Relaxed structures: Pm-3m VRh3(100) on Fm-3m HoAs(100)

5 cells of VRh3(100) on 4 of HoAs(100), with [02-1] along [011]; the film is strained by −3.3% and −3.3% in the plane and +2.9% along its normal. The learned potential PET-MAD placed the film on the substrate, for up to three pairs of terminations. DFT then relaxed up to 6 Å on each side of the interface, with the rest of the substrate held and the rest of the film rigid, and the same atoms of each slab alone.

The interface (16 As, 16 Ho, 60 Rh and 20 V atoms), relaxed in r2SCAN+rVV10:
112
Lattice="8.1507 0 0 0 8.1507 0 0 0 38.4" pbc="T T F"
As 4.074 0.005 6.904
As 8.15 0.005 6.904
As 4.074 4.081 6.904
As 8.15 4.081 6.904
Ho 2.035 2.044 7.047
Ho 6.11 2.044 7.047
Ho 2.035 6.12 7.047
Ho 6.11 6.12 7.047
Ho -0.001 0.004 9.85
Ho 4.075 0.004 9.85
Ho -0.001 4.079 9.85
Ho 4.075 4.079 9.85
As 2.035 2.042 9.879
As 6.111 2.042 9.879
As 2.035 6.117 9.879
As 6.111 6.117 9.879
As 0.001 0.003 12.714
As 4.076 0.002 12.71
Ho 2.045 2.041 12.747
Ho 6.115 2.033 12.747
As 0.001 4.078 12.738
As 4.076 4.078 12.714
Ho 2.037 6.122 12.747
Ho 6.107 6.114 12.747
Ho 0.003 0.001 15.512
Ho 0.003 4.077 15.537
Ho 4.079 4.076 15.512
Ho 4.079 0.001 15.554
As 2.033 2.025 15.733
As 6.103 2.046 15.733
As 2.055 6.106 15.732
As 6.123 6.128 15.733
Rh 7.313 1.633 17.908
Rh 2.447 3.232 17.909
Rh 5.714 4.918 17.909
Rh 0.847 6.516 17.909
V 1.713 0.822 18.06
V 4.903 2.367 18.06
V 3.258 5.783 18.06
V 6.447 7.328 18.061
Rh 4.08 0 18.206
V 0.005 4.075 18.403
Rh 0.005 -0.001 19.872
Rh 0.814 2.414 19.935
Rh 6.496 3.266 19.935
Rh 4.08 4.075 19.873
Rh 1.665 4.883 19.936
Rh 7.347 5.735 19.936
Rh 5.737 0.83 19.992
Rh 3.25 1.655 19.992
Rh 4.911 6.494 19.992
Rh 2.425 7.319 19.992
Rh 4.081 -0.001 21.913
Rh 7.35 1.625 21.91
Rh 2.454 3.269 21.91
V 0.005 4.075 21.945
Rh 5.707 4.88 21.91
Rh 0.811 6.524 21.91
V 1.637 0.807 21.961
V 4.888 2.443 21.961
V 3.273 5.707 21.961
V 6.524 7.342 21.961
Rh 0.005 -0.001 23.847
Rh 5.711 0.814 23.847
Rh 3.266 1.629 23.847
Rh 0.82 2.445 23.847
Rh 6.526 3.26 23.847
Rh 4.081 4.075 23.847
Rh 1.635 4.89 23.847
Rh 7.341 5.705 23.847
Rh 4.896 6.52 23.847
Rh 2.45 7.335 23.847
Rh 4.081 -0.001 25.787
V 1.635 0.814 25.787
Rh 7.341 1.629 25.787
V 4.896 2.445 25.787
Rh 2.45 3.26 25.787
V 0.005 4.075 25.787
Rh 5.711 4.89 25.787
V 3.266 5.705 25.787
Rh 0.82 6.52 25.787
V 6.526 7.335 25.787
Rh 5.71 0.814 27.69
Rh 3.264 1.629 27.69
Rh 0.82 2.444 27.69
Rh 6.525 3.259 27.69
Rh 4.08 4.074 27.69
Rh 1.634 4.889 27.69
Rh 7.341 5.704 27.69
Rh 4.895 6.519 27.69
Rh 2.45 7.334 27.69
Rh 0.004 8.15 27.69
Rh 7.339 1.629 29.62
Rh 2.449 3.259 29.62
Rh 5.709 4.889 29.62
Rh 0.819 6.519 29.62
Rh 4.079 8.15 29.62
V 1.636 0.814 29.691
V 4.896 2.444 29.691
V 0.006 4.074 29.691
V 3.266 5.704 29.691
V 6.526 7.334 29.691
Rh 0.007 0 31.471
Rh 5.712 0.814 31.472
Rh 3.267 1.63 31.471
Rh 0.821 2.444 31.472
Rh 6.527 3.26 31.471
Rh 4.082 4.074 31.472
Rh 1.637 4.89 31.471
Rh 7.342 5.704 31.472
Rh 4.897 6.52 31.471
Rh 2.451 7.334 31.472

The strained slab of Pm-3m VRh3(100) alone (60 Rh and 20 V atoms), relaxed in r2SCAN+rVV10:
80
Lattice="8.1507 0 0 0 8.1507 0 0 0 26.88" pbc="T T F"
Rh 4.069 0.004 6.687
Rh 7.328 1.636 6.687
Rh 2.436 3.264 6.687
Rh 5.699 4.896 6.687
Rh 0.808 6.523 6.687
V 1.649 0.807 6.892
V 4.909 2.437 6.892
V 0.018 4.067 6.891
V 3.279 5.698 6.892
V 6.539 7.327 6.891
Rh 5.712 0.813 8.64
Rh 3.267 1.628 8.639
Rh 0.822 2.442 8.64
Rh 6.527 3.259 8.64
Rh 4.082 4.073 8.638
Rh 1.637 4.888 8.64
Rh 7.342 5.703 8.64
Rh 4.897 6.519 8.64
Rh 2.452 7.333 8.639
Rh 0.007 8.149 8.639
Rh 7.343 1.627 10.603
Rh 2.453 3.257 10.603
Rh 5.713 4.888 10.603
Rh 0.823 6.518 10.603
Rh 4.083 8.148 10.603
V 1.639 0.812 10.661
V 4.899 2.443 10.661
V 0.009 4.073 10.662
V 3.269 5.703 10.661
V 6.529 7.333 10.661
Rh 5.713 0.812 12.541
Rh 3.268 1.627 12.541
Rh 0.823 2.443 12.541
Rh 6.528 3.258 12.541
Rh 4.083 4.073 12.541
Rh 1.638 4.888 12.541
Rh 7.343 5.703 12.541
Rh 4.898 6.518 12.541
Rh 2.453 7.333 12.541
Rh 0.008 8.148 12.541
V 1.638 0.812 14.481
Rh 7.343 1.627 14.481
V 4.898 2.443 14.481
Rh 2.453 3.258 14.481
V 0.008 4.073 14.481
Rh 5.713 4.888 14.481
V 3.268 5.703 14.481
Rh 0.823 6.518 14.481
V 6.528 7.333 14.481
Rh 4.083 8.148 14.481
Rh 5.713 0.812 16.384
Rh 3.267 1.627 16.384
Rh 0.822 2.442 16.384
Rh 6.527 3.257 16.384
Rh 4.083 4.072 16.384
Rh 1.637 4.887 16.384
Rh 7.343 5.702 16.384
Rh 4.897 6.518 16.384
Rh 2.453 7.332 16.384
Rh 0.006 8.148 16.384
Rh 7.342 1.627 18.314
Rh 2.451 3.257 18.314
Rh 5.712 4.887 18.314
Rh 0.821 6.518 18.314
Rh 4.081 8.148 18.314
V 1.638 0.812 18.385
V 4.898 2.442 18.385
V 0.008 4.072 18.385
V 3.268 5.702 18.385
V 6.528 7.332 18.385
Rh 5.714 0.812 20.166
Rh 3.269 1.628 20.165
Rh 0.824 2.442 20.166
Rh 6.53 3.258 20.165
Rh 4.084 4.072 20.166
Rh 1.639 4.888 20.165
Rh 7.344 5.702 20.166
Rh 4.9 6.518 20.165
Rh 2.454 7.332 20.166
Rh 0.009 8.148 20.165

The interface (16 As, 16 Ho, 60 Rh and 20 V atoms), relaxed in r2SCAN+rVV10:
112
Lattice="8.1507 0 0 0 8.1507 0 0 0 38.4" pbc="T T F"
As 4.074 0.005 6.889
As 8.15 0.005 6.889
As 4.074 4.081 6.889
As 8.15 4.081 6.889
Ho 2.035 2.044 7.032
Ho 6.11 2.044 7.032
Ho 2.035 6.12 7.032
Ho 6.11 6.12 7.032
Ho -0.001 0.004 9.835
Ho 4.075 0.004 9.835
Ho -0.001 4.079 9.835
Ho 4.075 4.079 9.835
As 2.035 2.042 9.864
As 6.111 2.042 9.864
As 2.035 6.117 9.864
As 6.111 6.117 9.864
As 0 0.001 12.695
As 4.075 0.001 12.722
Ho 2.036 2.033 12.731
Ho 6.107 2.04 12.731
As 0 4.076 12.702
As 4.075 4.076 12.695
Ho 2.043 6.112 12.731
Ho 6.115 6.119 12.731
Ho 0.002 -0.001 15.51
Ho 0.002 4.071 15.521
Ho 4.076 4.074 15.51
Ho 4.076 8.146 15.578
As 2.035 2.038 15.7
As 6.115 2.04 15.701
As 2.035 6.105 15.7
As 6.121 6.109 15.701
Rh 5.747 0.788 17.928
Rh 3.28 1.659 17.929
Rh 0.833 2.441 17.936
Rh 6.529 3.236 17.937
Rh 1.628 4.895 17.936
Rh 7.324 5.69 17.937
Rh 4.876 6.472 17.928
Rh 2.41 7.343 17.929
Rh 4.078 4.065 18.171
Rh 0.003 8.14 18.171
V 4.078 8.141 19.717
V 7.347 1.655 19.815
V 2.413 3.258 19.815
Rh 0.003 4.065 19.841
V 5.744 4.873 19.815
V 0.811 6.475 19.815
Rh 1.704 0.814 19.877
Rh 4.903 2.364 19.876
Rh 3.255 5.766 19.877
Rh 6.452 7.317 19.877
Rh 5.713 0.801 21.834
Rh 3.268 1.624 21.834
Rh 0.809 2.432 21.804
Rh 6.521 3.259 21.804
Rh 4.079 4.065 21.771
Rh 1.637 4.871 21.804
Rh 7.348 5.699 21.804
Rh 4.889 6.506 21.834
Rh 2.444 7.33 21.834
Rh 0.003 8.14 21.771
Rh 1.633 0.805 23.724
V 7.339 1.62 23.724
Rh 4.894 2.435 23.724
V 2.449 3.25 23.724
Rh 0.003 4.065 23.724
V 5.709 4.88 23.724
Rh 3.264 5.695 23.724
V 0.818 6.51 23.724
Rh 6.524 7.325 23.724
V 4.079 8.14 23.724
Rh 5.709 0.805 25.664
Rh 3.264 1.62 25.664
Rh 0.818 2.435 25.664
Rh 6.524 3.25 25.664
Rh 4.079 4.065 25.664
Rh 1.633 4.88 25.664
Rh 7.339 5.695 25.664
Rh 4.894 6.51 25.664
Rh 2.449 7.325 25.664
Rh 0.003 8.14 25.664
V 7.342 1.621 27.525
V 2.452 3.252 27.525
V 5.712 4.882 27.525
V 0.822 6.512 27.525
V 4.082 8.142 27.525
Rh 1.632 0.803 27.599
Rh 4.893 2.434 27.599
Rh 0.002 4.064 27.599
Rh 3.263 5.694 27.599
Rh 6.523 7.324 27.599
Rh 5.708 0.804 29.538
Rh 3.263 1.617 29.537
Rh 0.818 2.434 29.538
Rh 6.523 3.247 29.537
Rh 4.078 4.064 29.538
Rh 1.633 4.877 29.537
Rh 7.339 5.694 29.538
Rh 4.893 6.508 29.537
Rh 2.448 7.324 29.538
Rh 0.003 8.138 29.537
V 7.347 1.62 31.331
V 2.456 3.25 31.331
V 5.717 4.88 31.331
V 0.826 6.51 31.331
V 4.087 8.14 31.331
Rh 1.628 0.807 31.491
Rh 4.888 2.437 31.491
Rh 8.149 4.067 31.491
Rh 3.258 5.698 31.491
Rh 6.518 7.328 31.491

The strained slab of Pm-3m VRh3(100) alone (60 Rh and 20 V atoms), relaxed in r2SCAN+rVV10:
80
Lattice="8.1507 0 0 0 8.1507 0 0 0 26.88" pbc="T T F"
Rh 5.71 0.801 6.682
Rh 3.265 1.616 6.682
Rh 0.82 2.431 6.682
Rh 6.525 3.246 6.682
Rh 4.08 4.061 6.682
Rh 1.635 4.876 6.682
Rh 7.34 5.691 6.682
Rh 4.895 6.506 6.682
Rh 2.45 7.322 6.682
Rh 0.005 8.137 6.682
V 7.341 1.616 8.426
V 2.45 3.246 8.426
V 5.711 4.877 8.427
V 0.82 6.507 8.426
V 4.08 8.137 8.426
Rh 1.635 0.801 8.567
Rh 4.895 2.431 8.567
Rh 0.005 4.061 8.567
Rh 3.265 5.691 8.567
Rh 6.525 7.322 8.567
Rh 5.71 0.801 10.477
Rh 3.265 1.616 10.477
Rh 0.82 2.431 10.477
Rh 6.525 3.246 10.477
Rh 4.08 4.061 10.477
Rh 1.635 4.876 10.477
Rh 7.34 5.691 10.477
Rh 4.895 6.506 10.477
Rh 2.45 7.322 10.477
Rh 0.005 8.137 10.477
Rh 1.635 0.801 12.399
V 7.34 1.616 12.399
Rh 4.895 2.431 12.399
V 2.45 3.246 12.399
Rh 0.005 4.061 12.399
V 5.71 4.876 12.399
Rh 3.265 5.691 12.399
V 0.82 6.506 12.399
Rh 6.525 7.322 12.399
V 4.08 8.137 12.399
Rh 5.71 0.801 14.339
Rh 3.265 1.616 14.339
Rh 0.82 2.431 14.339
Rh 6.525 3.246 14.339
Rh 4.08 4.061 14.339
Rh 1.635 4.876 14.339
Rh 7.34 5.691 14.339
Rh 4.895 6.506 14.339
Rh 2.45 7.322 14.339
Rh 0.005 8.137 14.339
V 7.344 1.618 16.2
V 2.453 3.248 16.2
V 5.714 4.878 16.2
V 0.823 6.508 16.2
V 4.083 8.138 16.2
Rh 1.634 0.799 16.273
Rh 4.894 2.43 16.273
Rh 0.004 4.06 16.273
Rh 3.264 5.69 16.273
Rh 6.524 7.32 16.273
Rh 5.71 0.8 18.212
Rh 3.264 1.613 18.212
Rh 0.82 2.43 18.212
Rh 6.525 3.243 18.212
Rh 4.08 4.06 18.212
Rh 1.634 4.873 18.212
Rh 7.34 5.69 18.212
Rh 4.894 6.504 18.212
Rh 2.45 7.32 18.212
Rh 0.004 8.134 18.212
V 7.348 1.616 20.006
V 2.458 3.246 20.006
V 5.718 4.876 20.006
V 0.828 6.506 20.006
V 4.088 8.136 20.006
Rh 1.629 0.803 20.165
Rh 4.89 2.433 20.165
Rh -0.001 4.064 20.165
Rh 3.26 5.694 20.165
Rh 6.52 7.324 20.165
